Relaxed structures: I41/amd Sn(110) on P42/mnm RuO2(100)

4 cells of Sn(110) on 4 of RuO2(100), with [1-1-1] along [010]; the film is strained by +4.8% and +0.9% in the plane and −1.7% along its normal. The learned potential PET-MAD placed the film on the substrate, for up to three pairs of terminations. DFT then relaxed up to 6 Å on each side of the interface, with the rest of the substrate held and the rest of the film rigid, and the same atoms of each slab alone.

The interface (O48Ru24Sn24), relaxed in r2SCAN+rVV10:
96
Lattice="0 4.4686 0 -12.441 0 0 0 0 38.4" pbc="T T F"
O -9.332 1.589 6.97
O -6.221 1.589 6.97
O -3.111 1.589 6.97
O -0.001 1.589 6.97
Ru -10.886 2.157 7.898
Ru -7.776 2.157 7.898
Ru -4.666 2.157 7.898
Ru -1.556 2.157 7.898
O -12.44 3.132 8.743
O -9.329 3.132 8.743
O -6.219 3.132 8.743
O -3.109 3.132 8.743
O -10.886 0.871 9.27
O -7.775 0.871 9.27
O -4.665 0.871 9.27
O -1.555 0.871 9.27
Ru -9.331 0.006 10.139
Ru -6.22 0.006 10.139
Ru -3.11 0.006 10.139
Ru 0 0.006 10.139
O -10.885 3.604 11.007
O -7.775 3.604 11.007
O -4.665 3.604 11.007
O -1.554 3.604 11.007
O -9.33 1.369 11.518
O -6.22 1.369 11.518
O -3.11 1.369 11.518
O 0.001 1.369 11.518
Ru -10.886 2.234 12.382
Ru -7.776 2.234 12.382
Ru -4.665 2.234 12.382
Ru -1.555 2.234 12.382
O -9.331 3.104 13.251
O -6.22 3.104 13.251
O -3.11 3.104 13.251
O 0 3.104 13.251
O -10.886 0.869 13.747
O -7.776 0.869 13.747
O -4.665 0.869 13.747
O -1.555 0.869 13.747
Ru -9.332 0.002 14.614
Ru -6.221 0.002 14.613
Ru -3.111 0.003 14.612
Ru 0 0.004 14.613
O -10.886 3.611 15.492
O -7.775 3.61 15.491
O -4.667 3.611 15.491
O -1.558 3.614 15.49
O -9.334 1.373 15.971
O -6.226 1.374 15.968
O -3.111 1.377 15.968
O 0 1.377 15.97
Ru -7.778 2.245 16.849
Ru -4.67 2.246 16.847
Ru -1.557 2.251 16.847
Ru -10.886 2.245 16.854
O -9.325 3.087 17.718
O -6.226 3.075 17.73
O -3.116 3.084 17.72
O -0.003 3.097 17.709
O -10.888 0.893 18.222
O -7.788 0.88 18.208
O -4.673 0.868 18.186
O -1.552 0.888 18.203
Ru -9.354 4.446 19.121
Ru -6.231 4.448 19.116
Ru -12.434 4.451 19.117
Ru -3.109 4.455 19.108
O -10.898 3.441 19.957
O -1.553 3.47 19.988
O -7.791 3.496 20.1
O -4.668 3.491 20.063
Sn -7.793 1.549 20.704
Sn -4.679 1.564 20.676
Sn -1.563 1.58 20.708
Sn -10.89 1.588 20.854
Sn -10.765 3.647 23.229
Sn -7.852 0.517 23.513
Sn -1.347 2.645 23.467
Sn -4.588 1.643 23.606
Sn -0.208 0.627 25.222
Sn -3.398 3.998 25.216
Sn -6.662 2.934 25.271
Sn -9.73 1.862 25.355
Sn -6.375 0.721 27.398
Sn -3.265 1.838 27.398
Sn -0.155 2.955 27.398
Sn -9.486 4.072 27.398
Sn -1.723 0.153 29.457
Sn -11.054 1.27 29.457
Sn -7.944 2.387 29.457
Sn -4.834 3.504 29.457
Sn -7.927 0.151 31.405
Sn -4.816 1.268 31.405
Sn -1.706 2.385 31.405
Sn -11.037 3.502 31.405

The strained slab of I41/amd Sn(110) alone (Sn24), relaxed in r2SCAN+rVV10:
24
Lattice="0 4.4686 0 -12.441 0 0 0 0 24" pbc="T T F"
Sn -1.227 4.007 6.532
Sn -5.992 1.762 6.657
Sn -3.025 1.741 6.797
Sn -7.213 3.944 8.331
Sn -9.559 1.718 8.419
Sn -11.519 3.952 8.576
Sn -4.879 1.369 9.431
Sn -1.702 2.476 9.364
Sn -0.072 0.708 11.119
Sn -6.562 3.045 11.164
Sn -3.317 4.07 11.194
Sn -9.471 1.843 11.292
Sn -6.402 0.732 13.223
Sn -3.291 1.849 13.223
Sn -0.181 2.966 13.223
Sn -9.512 4.083 13.223
Sn -1.75 0.164 15.282
Sn -11.081 1.281 15.282
Sn -7.97 2.398 15.282
Sn -4.86 3.515 15.282
Sn -7.953 0.162 17.231
Sn -4.843 1.279 17.231
Sn -1.732 2.396 17.231
Sn -11.063 3.513 17.231
